Relaxed structures from a DFT study of the aqueous equilibrium [TaO(OH)3(H2O)2] + NH3 ⇌ [TaO(NH3)(OH)3(H2O)] + H2O

They can include metastable forms and fragments. Learned potentials proposed many of the starting structures.

A dissolved species (8 H, 1 N, 5 O and 1 Ta atoms, singlet), relaxed in B3LYP-D4 in a continuum of water:
15
pbc="F F F"
Ta -0.136 -0.482 -0.398
N 0.339 1.616 0.535
H -0.212 1.791 1.38
H 1.323 1.711 0.802
H 0.136 2.384 -0.11
O -1.679 0.397 -1.23
O 1.29 -1.145 0.784
O -1.343 -0.645 1.181
O 1.161 0.167 -1.711
O -0.464 -2.183 -1.303
H -2.514 0.624 -0.798
H 1.216 -1.4 1.714
H -0.995 -0.83 2.064
H 1.748 0.936 -1.73
H 0.129 -2.94 -1.183

A dissolved species (6 H, 1 N, 4 O and 1 Ta atoms, singlet), relaxed in B3LYP-D4 in a continuum of water:
12
pbc="F F F"
Ta 0.242 0.435 0.53
N -0.776 -0.862 -1.133
H -1.532 -1.446 -0.763
H -0.11 -1.498 -1.582
H -1.186 -0.295 -1.881
O 0.402 -1.34 1.356
O -1.315 1.2 0.846
O 1.144 1.168 -1.057
O 1.491 1.273 1.779
H -0.315 -1.988 1.411
H 0.704 1.369 -1.896
H 1.25 1.984 2.39

A dissolved species (8 H, 1 N, 5 O and 1 Ta atoms, singlet), relaxed in B3LYP-D4 in a continuum of water:
15
pbc="F F F"
Ta 0.295 0.757 -0.597
N 1.422 -1.044 0.325
H 0.806 -1.616 0.91
H 1.809 -1.668 -0.388
H 2.2 -0.75 0.923
O -1.554 -0.282 0.602
O -1.072 2.083 -1.133
O 1.706 1.431 -1.434
O -0.241 -0.64 -1.898
O 0.599 1.487 1.22
H -1.851 -1.178 0.374
H -1.614 -0.223 1.569
H -1.983 1.961 -0.826
H -0.755 -1.43 -1.679
H 0.234 1.114 2.034

A dissolved species (8 H, 1 N, 5 O and 1 Ta atoms, singlet), relaxed in B3LYP-D4 in a continuum of water:
15
pbc="F F F"
Ta 0.233 0.71 -0.54
N 1.338 -1.132 0.337
H 0.704 -1.734 0.871
H 1.755 -1.721 -0.389
H 2.091 -0.865 0.977
O -1.633 -0.292 0.627
O -1.075 2.086 -1.095
O 1.692 1.368 -1.294
O -0.314 -0.654 -1.879
O 0.407 1.319 1.351
H -1.95 -1.176 0.383
H -1.604 -0.276 1.597
H -2.002 1.982 -0.833
H -0.849 -1.434 -1.677
H 1.207 1.821 1.564

A dissolved species (8 H, 1 N, 5 O and 1 Ta atoms, singlet), relaxed in B3LYP-D4 in a continuum of water:
15
pbc="F F F"
Ta 0.784 -0.428 0.608
N -1.405 0.48 -0.09
H -1.685 1.304 0.449
H -2.168 -0.196 0.007
H -1.406 0.77 -1.073
O 1.27 0.038 -1.563
O 1.192 1.508 0.725
O -0.075 -0.655 2.356
O 0.047 -2.033 -0.292
O 2.391 -1.069 1.034
H 0.838 -0.468 -2.271
H 1.312 0.963 -1.855
H 0.63 2.2 0.349
H -0.998 -0.396 2.491
H -0.726 -2.02 -0.874

A dissolved species with 12 outer waters (32 H, 1 N, 17 O and 1 Ta atoms, singlet), relaxed in B3LYP-D4 in a continuum of water:
51
pbc="F F F"
Ta 0.71 -1.138 -0.677
N 0.872 1.14 -0.147
H 1.084 1.28 0.843
H 1.601 1.63 -0.671
H -0.005 1.629 -0.336
O -0.972 -0.545 -1.617
O 2.361 -1.298 0.43
O -0.353 -1.012 1.057
O 1.748 -0.687 -2.214
O 0.435 -3.007 -0.954
H -1.802 -0.374 -1.121
H 2.292 -1.496 1.375
H -1.09 -1.656 1.114
H 1.966 0.146 -2.718
H -0.427 -3.484 -1.12
O -2.097 -2.239 -3.443
H -2.947 -1.843 -3.687
H -1.666 -1.574 -2.848
O -0.643 1.707 -3.165
H -0.782 0.899 -2.608
H -1.059 2.427 -2.668
O -1.38 0.83 4.527
H -1.672 1.005 3.602
H -1.238 1.706 4.917
O -1.976 -4.081 -1.37
H -2.37 -3.62 -0.595
H -2.176 -3.5 -2.141
O -2.73 -2.575 0.835
H -3.297 -2.88 1.559
H -3.15 -1.752 0.49
O 2.119 1.651 -3.439
H 2.59 2.119 -2.71
H 1.16 1.849 -3.327
O 2.643 1.716 2.891
H 2.097 2.5 2.725
H 1.994 0.983 3.063
O 3.605 2.7 -1.355
H 3.325 3.516 -0.914
H 3.786 2.055 -0.62
O 4.055 0.898 0.643
H 3.535 0.083 0.454
H 3.608 1.256 1.447
O 0.922 -0.337 3.398
H 0.487 -0.63 2.559
H 0.185 0.056 3.916
O -3.361 -0.128 -0.203
H -4.17 0.27 -0.56
H -3.047 0.462 0.522
O -1.934 1.065 1.812
H -1.558 1.907 1.514
H -1.277 0.37 1.537

A dissolved species with 12 outer waters (32 H, 1 N, 17 O and 1 Ta atoms, singlet), relaxed in B3LYP-D4 in a continuum of water:
51
pbc="F F F"
Ta -0.724 -0.254 -1.062
N -0.765 2.004 -0.386
H -1.483 2.179 0.321
H 0.128 2.301 0.018
H -0.963 2.632 -1.169
O -2.152 0.314 -2.299
O 0.455 -0.438 0.542
O -2.222 -0.374 0.322
O 0.727 0.405 -2.166
O -0.63 -2.08 -1.598
H -3.066 0.476 -1.98
H 0.03 -0.377 1.433
H -1.992 -0.113 1.235
H 0.937 1.337 -2.435
H -0.118 -2.864 -1.256
O -4.502 0.543 -0.765
H -4.675 1.452 -0.478
H -3.748 0.231 -0.198
O 3.282 -0.644 -1.699
H 2.384 -0.302 -1.913
H 3.122 -1.265 -0.956
O 0.806 -4.11 -0.606
H 1.272 -4.604 -1.298
H 1.499 -3.553 -0.172
O -2.532 -2.996 1.158
H -2.472 -2.082 0.783
H -3.481 -3.171 1.242
O 2.448 -2.224 0.471
H 2.913 -2.284 1.319
H 1.718 -1.558 0.6
O 1.052 2.928 -3.064
H 0.095 2.95 -3.318
H 1.144 3.582 -2.355
O -1.236 -2.674 3.57
H -1.853 -2.864 4.292
H -1.745 -2.856 2.741
O 2.039 1.741 1.128
H 2.914 1.701 0.677
H 1.569 0.925 0.838
O -1.57 2.592 -3.761
H -1.805 1.776 -3.253
H -2.211 3.26 -3.472
O 1.26 1.45 3.741
H 1.048 2.322 4.107
H 1.639 1.631 2.845
O 4.356 1.506 -0.385
H 4.036 0.713 -0.888
H 5.15 1.205 0.082
O -0.915 -0.03 2.866
H -0.968 -0.918 3.291
H -0.197 0.478 3.311

A dissolved species with 12 outer waters (32 H, 1 N, 17 O and 1 Ta atoms, singlet), relaxed in B3LYP-D4 in a continuum of water:
51
pbc="F F F"
Ta 0.186 0.653 -0.351
N 1.661 -0.607 0.918
H 1.257 -1.497 1.22
H 2.513 -0.829 0.397
H 1.953 -0.113 1.766
O -1.256 -1.081 0.263
O -1.316 1.46 -1.32
O 1.466 1.848 -0.678
O 0.676 -0.69 -1.743
O -0.431 1.208 1.478
H -1.135 -1.931 -0.229
H -1.293 -1.282 1.227
H -2.257 1.208 -1.169
H 0.267 -1.58 -1.766
H 0.11 1.882 1.965
O 1.081 3.006 2.843
H 0.757 3.131 3.748
H 1.967 2.57 2.942
O -3.093 1.642 1.82
H -3.353 1.063 2.553
H -2.115 1.5 1.718
O -4.611 -1.814 -0.783
H -4.376 -2.208 0.071
H -4.362 -0.86 -0.699
O -3.136 -2.994 -2.751
H -3.571 -3.831 -2.976
H -3.705 -2.584 -2.048
O 3.175 -0.8 -2.722
H 2.24 -0.776 -2.379
H 3.224 -1.597 -3.271
O 4.03 1.792 0.289
H 3.119 1.844 -0.091
H 4.371 0.914 -0.004
O -1.112 -0.94 3.005
H -0.775 -0.091 2.624
H -0.331 -1.38 3.373
O -3.908 0.833 -0.618
H -3.717 1.13 0.314
H -4.592 1.433 -0.951
O -0.771 -3.077 -1.471
H -1.621 -3.162 -1.981
H -0.491 -3.975 -1.242
O 4.915 -0.665 -0.642
H 4.769 -1.418 -0.05
H 4.282 -0.797 -1.395
O 3.531 1.812 2.938
H 3.493 0.895 3.248
H 3.753 1.753 1.968
O -0.738 3.16 -3.391
H -0.952 2.551 -2.643
H 0.219 3.294 -3.326

A dissolved species with 12 outer waters (32 H, 1 N, 17 O and 1 Ta atoms, singlet), relaxed in B3LYP-D4 in a continuum of water:
51
pbc="F F F"
Ta 0.443 0.925 0.094
N 1.892 -0.841 0.536
H 1.426 -1.593 1.048
H 2.266 -1.254 -0.321
H 2.693 -0.549 1.102
O -0.945 -0.491 1.272
O -1.016 2.175 -0.086
O 1.763 1.795 -0.77
O -0.116 -0.31 -1.387
O 0.899 1.384 1.975
H -1.726 -0.994 0.896
H -1.151 -0.241 2.195
H -1.968 2.056 0.181
H -0.465 -1.223 -1.289
H 1.84 1.482 2.259
O -2.888 -1.929 0.209
H -2.276 -2.428 -0.372
H -3.375 -1.318 -0.394
O 1.71 -3.644 -1.686
H 2.185 -3.643 -0.841
H 1.946 -2.782 -2.119
O -3.61 1.887 0.556
H -3.671 1.475 1.45
H -3.887 1.193 -0.084
O -0.977 0.827 3.775
H -0.611 0.318 4.514
H -0.199 1.108 3.215
O 3.711 3.285 0.395
H 2.997 2.784 -0.078
H 4.501 3.173 -0.156
O -0.938 -3.012 -1.469
H -1.276 -3.174 -2.363
H 0.001 -3.33 -1.486
O 3.899 0.588 -1.968
H 4.453 0.233 -1.256
H 3.16 1.057 -1.503
O -2.041 0.632 -3.053
H -1.978 0.112 -3.868
H -1.288 0.318 -2.487
O 3.544 1.759 2.654
H 4.068 0.952 2.541
H 3.737 2.306 1.851
O 2.013 -1.233 -2.923
H 2.773 -0.671 -2.646
H 1.244 -0.826 -2.458
O -4.078 -0.036 -1.395
H -3.401 0.198 -2.084
H -4.915 -0.162 -1.867
O -3.674 0.872 3.134
H -2.727 0.841 3.402
H -3.967 -0.051 3.156
